Relaxed point defects in PbZn2P2O8 (P21/c)

Each is one defect in a periodic cell, named by the atoms that it adds and removes. Nearby atoms may have rearranged, and its site needn't be the most stable one. Unless it was free, the lattice is the bulk crystal's, which may come from another functional.

F in place of one O atom (FO63P16Pb8Zn16, charge +1), loosely relaxed in r2SCAN:
104
Lattice="-8.267 0 -8.9173 8.6481 0 -8.9764 8.4576 -9.6008 -0.0295" pbc="T T T"
O 5.026 -6.026 -16.835
O 8.888 -8.454 -16.118
Zn -0.279 -0.633 -15.972
P 4.096 -5.615 -15.684
O 4.632 -4.285 -15.142
O 4.028 -1.23 -14.568
Pb 10.932 -8.67 -14.466
O 4.027 -6.649 -14.549
O 0.818 -1.377 -14.506
P 0.597 -2.827 -14.092
O 9.5 -6.67 -13.896
Zn 3.775 -3.036 -13.911
O 1.915 -3.546 -13.684
O 7.078 -6.198 -13.435
Zn 5.251 -6.531 -12.998
O -0.414 -2.874 -12.936
P 8.367 -6.762 -12.846
O 8.218 -8.237 -12.427
Pb -1.891 -0.845 -12.427
O 4.946 -8.351 -12.334
O 4.928 -2.901 -12.337
O 11.073 -8.887 -11.899
O 2.577 -8.878 -11.838
O 0.369 -5.893 -11.655
O 4.416 -5.292 -11.745
O 8.798 -5.911 -11.622
Zn -0.393 -4.131 -11.472
Zn 8.071 -4.126 -11.489
P 3.982 -8.76 -11.204
P 12.466 -8.767 -11.238
P 4.921 -3.948 -11.209
Zn 9.36 -8.94 -11.003
O 0.11 -1.079 -10.744
O 6.335 -4.032 -10.6
O -3.956 -0.496 -10.633
O 4.509 -0.501 -10.646
O -2.108 -4.087 -10.532
O 3.922 -7.721 -10.073
O 12.39 -7.72 -10.114
O 3.975 -3.553 -10.056
Pb 10.889 -5.609 -10.023
O 9.161 -3.453 -9.988
O 0.719 -3.422 -10.009
Pb 2.345 -5.672 -9.929
P 0.553 -1.965 -9.552
P 9.031 -1.975 -9.575
O 9.406 -7.757 -9.443
O 0.933 -7.685 -9.414
Zn -4.777 -1.735 -9.372
Zn 3.647 -1.735 -9.422
O 15.433 -8.16 -9.004
O 6.95 -8.122 -9.019
O -6.601 -1.428 -8.898
O 1.834 -1.393 -8.95
Zn 13.603 -7.847 -8.568
Zn 5.106 -7.842 -8.518
O -0.579 -1.906 -8.497
O 7.881 -1.856 -8.54
P 8.286 -7.794 -8.428
P -0.194 -7.594 -8.357
Pb -1.963 -3.937 -7.958
Pb 6.374 -3.774 -8.015
F 8.2 -6.279 -7.924
O -0.329 -6.122 -7.926
O 4.875 -1.836 -7.866
O 4.893 -6.036 -7.827
O -3.557 -1.86 -7.837
O 2.499 -5.551 -7.37
O 10.942 -5.466 -7.38
O 12.805 -9.063 -7.274
O 4.356 -9.081 -7.247
O 8.64 -8.585 -7.19
Zn -0.496 -0.801 -6.935
P 3.902 -5.623 -6.725
P -3.619 -0.839 -6.692
P 4.852 -0.805 -6.717
Zn 0.777 -5.474 -6.425
O 0.096 -3.677 -6.268
O 8.318 -3.702 -6.341
O 4.385 -4.261 -6.21
Zn 9.511 -5.228 -6.123
O 6.267 -0.734 -6.107
O -2.223 -0.758 -6.031
O 3.843 -6.644 -5.575
O 3.89 -1.216 -5.588
O 0.643 -1.354 -5.457
Pb 10.736 -8.756 -5.445
O 9.264 -6.736 -5.005
P 0.498 -2.832 -5.033
Zn 3.59 -3.039 -4.923
O 6.871 -6.202 -4.487
O 1.781 -3.379 -4.417
Zn 5.058 -6.552 -4.034
O -0.656 -2.924 -4.01
P 8.158 -6.781 -3.915
O 8.019 -8.242 -3.467
Pb -2.065 -0.894 -3.466
O 4.799 -8.369 -3.376
O 4.832 -2.927 -3.395
O 4.229 -5.297 -2.79
P 4.763 -3.957 -2.26
Zn 9.116 -8.911 -1.976
O -0.015 -1.113 -1.823
O 3.781 -3.549 -1.143

F in place of one O atom (FO63P16Pb8Zn16, charge -1), loosely relaxed in r2SCAN:
104
Lattice="-8.267 0 -8.9173 8.6481 0 -8.9764 8.4576 -9.6008 -0.0295" pbc="T T T"
O 5.019 -6.038 -16.77
O 8.861 -8.523 -16.113
Zn -0.261 -0.736 -16
P 4.021 -5.616 -15.674
O 4.552 -4.276 -15.144
O 0.814 -1.54 -14.591
O 3.968 -6.639 -14.528
O 4.064 -1.233 -14.538
Pb 10.935 -8.711 -14.385
P 0.64 -2.984 -14.09
O 9.507 -6.716 -13.875
Zn 3.714 -3.045 -13.895
O 7.066 -6.31 -13.531
O 1.921 -3.481 -13.429
Zn 5.239 -6.543 -13.033
O -0.503 -2.973 -13.035
P 8.338 -6.814 -12.86
Pb -1.868 -0.914 -12.475
O 8.227 -8.275 -12.388
O 4.947 -2.911 -12.365
O 5 -8.331 -12.285
O 10.998 -8.907 -11.824
O 2.63 -8.758 -11.695
O 0.324 -5.934 -11.673
O 4.492 -5.303 -11.733
O 8.687 -5.923 -11.649
Zn -0.387 -4.153 -11.522
Zn 8.056 -4.127 -11.388
P 12.419 -8.776 -11.225
P 4.922 -3.927 -11.22
P 4.062 -8.711 -11.125
Zn 9.285 -8.884 -10.82
O 0.117 -1.103 -10.748
O 4.495 -0.52 -10.682
O -3.897 -0.472 -10.6
O -2.083 -4.107 -10.54
O 6.312 -3.939 -10.547
O 9.411 -3.179 -10.34
O 12.393 -7.746 -10.099
O 3.907 -3.556 -10.122
O 0.738 -3.469 -10.064
O 4.084 -7.68 -9.984
Pb 2.389 -5.663 -9.942
Pb 10.6 -5.574 -9.902
P 9.098 -1.832 -9.705
P 0.558 -2.02 -9.577
O 0.901 -7.611 -9.359
Zn -4.759 -1.733 -9.396
Zn 3.66 -1.744 -9.43
O 9.425 -7.681 -9.322
O 15.405 -8.16 -8.982
O 1.837 -1.468 -8.961
O -6.565 -1.209 -9.031
F 8.371 -5.03 -8.926
O 7.1 -8.169 -8.567
O 8.015 -1.961 -8.595
Zn 13.564 -7.842 -8.545
O -0.57 -1.999 -8.518
Zn 5.251 -7.8 -8.404
P -0.232 -7.607 -8.304
P 8.482 -7.69 -8.056
Pb -2.044 -3.979 -7.957
Pb 6.533 -3.847 -8.018
O 4.869 -1.813 -7.898
O -0.408 -6.159 -7.814
O 4.888 -5.986 -7.787
O -3.579 -1.854 -7.826
O 2.478 -5.535 -7.376
O 10.898 -5.49 -7.401
O 4.36 -9.07 -7.217
O 12.795 -9.059 -7.228
O 9.029 -8.838 -7.132
Zn -0.465 -0.836 -6.988
Zn 8.995 -5.772 -6.801
P 3.872 -5.607 -6.698
P -3.609 -0.831 -6.684
P 4.847 -0.825 -6.727
Zn 0.771 -5.494 -6.392
O 8.476 -3.925 -6.322
O 0.023 -3.727 -6.23
O 4.317 -4.271 -6.122
O -2.195 -0.763 -6.062
O 6.277 -0.754 -6.138
O 3.801 -6.668 -5.579
O 3.912 -1.26 -5.585
Pb 10.726 -8.729 -5.403
O 0.591 -1.41 -5.418
O 9.279 -6.7 -5.035
P 0.439 -2.878 -5.001
Zn 3.547 -3.038 -4.85
O 6.852 -6.258 -4.555
O 1.73 -3.44 -4.41
P 8.167 -6.785 -3.98
Zn 5.037 -6.548 -4.032
O -0.71 -2.964 -3.971
O 8.033 -8.256 -3.529
Pb -2.053 -0.874 -3.503
O 4.702 -8.373 -3.413
O 4.797 -2.894 -3.329
O 4.25 -5.283 -2.808
P 4.764 -3.972 -2.225
Zn 9.124 -8.76 -1.976
O -0.138 -0.895 -1.808
O 3.843 -3.562 -1.065

F in place of one O atom (FO63P16Pb8Zn16, atomic moments summing to 0.6 μB), loosely relaxed in r2SCAN:
104
Lattice="-8.267 0 -8.9173 8.6481 0 -8.9764 8.4576 -9.6008 -0.0295" pbc="T T T"
O 5.067 -6.056 -16.733
O 8.889 -8.486 -16.158
Zn -0.284 -0.672 -15.965
P 4.057 -5.629 -15.655
O 4.551 -4.275 -15.137
O 3.965 -6.631 -14.496
O 4.079 -1.22 -14.532
Pb 10.914 -8.729 -14.445
O 0.792 -1.318 -14.446
P 0.657 -2.788 -14.004
O 9.495 -6.707 -13.886
Zn 3.766 -3.03 -13.87
O 7.061 -6.263 -13.491
O 1.944 -3.326 -13.392
Zn 5.241 -6.545 -12.997
O -0.484 -2.875 -12.961
P 8.341 -6.794 -12.858
O 8.21 -8.262 -12.412
Pb -1.903 -0.877 -12.445
O 4.966 -8.342 -12.29
O 4.991 -2.922 -12.331
O 11.056 -8.904 -11.883
O 2.597 -8.821 -11.761
O 0.402 -5.892 -11.801
O 4.467 -5.303 -11.715
O 8.725 -5.918 -11.639
Zn -0.402 -4.159 -11.527
Zn 8.046 -4.126 -11.453
P 12.449 -8.769 -11.22
P 4.011 -8.74 -11.15
P 4.941 -3.945 -11.188
Zn 9.337 -8.96 -10.967
O 0.1 -1.114 -10.744
O 4.506 -0.509 -10.651
O -3.936 -0.49 -10.606
O -2.097 -4.181 -10.539
O 6.335 -4.012 -10.523
O 12.362 -7.737 -10.089
O 3.945 -3.553 -10.083
O 0.728 -3.479 -10.063
O 9.264 -3.328 -10.143
O 3.991 -7.705 -10.013
Pb 2.368 -5.65 -9.959
Pb 10.702 -5.596 -9.962
P 0.554 -2.03 -9.577
P 9.065 -1.897 -9.634
O 9.444 -7.763 -9.437
O 0.869 -7.617 -9.443
Zn -4.749 -1.751 -9.367
Zn 3.659 -1.74 -9.414
O 15.39 -8.153 -8.994
O 1.832 -1.469 -8.969
O -6.571 -1.33 -8.97
O 7.033 -8.2 -8.793
O 7.946 -1.883 -8.557
Zn 13.556 -7.854 -8.54
Zn 5.184 -7.81 -8.461
F 8.334 -5.32 -8.459
O -0.573 -2.015 -8.518
P -0.232 -7.594 -8.356
P 8.427 -7.864 -8.284
Pb -2.004 -4.011 -7.962
Pb 6.477 -3.814 -7.99
O -0.381 -6.138 -7.875
O 4.846 -1.803 -7.861
O 4.911 -6.002 -7.797
O -3.551 -1.862 -7.813
O 2.496 -5.546 -7.398
O 10.945 -5.533 -7.43
O 4.374 -9.077 -7.234
O 12.761 -9.047 -7.214
O 8.932 -8.861 -7.222
Zn -0.476 -0.922 -6.95
P 3.886 -5.617 -6.714
P -3.594 -0.83 -6.682
P 4.83 -0.804 -6.701
Zn 9.174 -5.425 -6.633
Zn 0.791 -5.511 -6.418
O 8.505 -3.652 -6.296
O 4.334 -4.271 -6.151
O 0.086 -3.728 -6.228
O 6.256 -0.717 -6.112
O -2.187 -0.744 -6.042
O 3.805 -6.666 -5.591
O 3.896 -1.235 -5.552
Pb 10.729 -8.758 -5.426
O 0.653 -1.411 -5.43
O 9.165 -6.712 -5.212
P 0.488 -2.877 -4.997
Zn 3.572 -3.045 -4.863
O 6.811 -6.209 -4.544
O 1.762 -3.429 -4.367
P 8.142 -6.764 -4.05
Zn 5.005 -6.548 -4.038
O -0.683 -2.942 -3.99
O 8.049 -8.23 -3.583
Pb -2.064 -0.879 -3.481
O 4.781 -8.359 -3.357
O 4.815 -2.935 -3.331
O 4.191 -5.306 -2.789
P 4.756 -4.001 -2.223
Zn 9.093 -8.819 -2.02
O -0.066 -1.001 -1.824
O 3.831 -3.584 -1.064
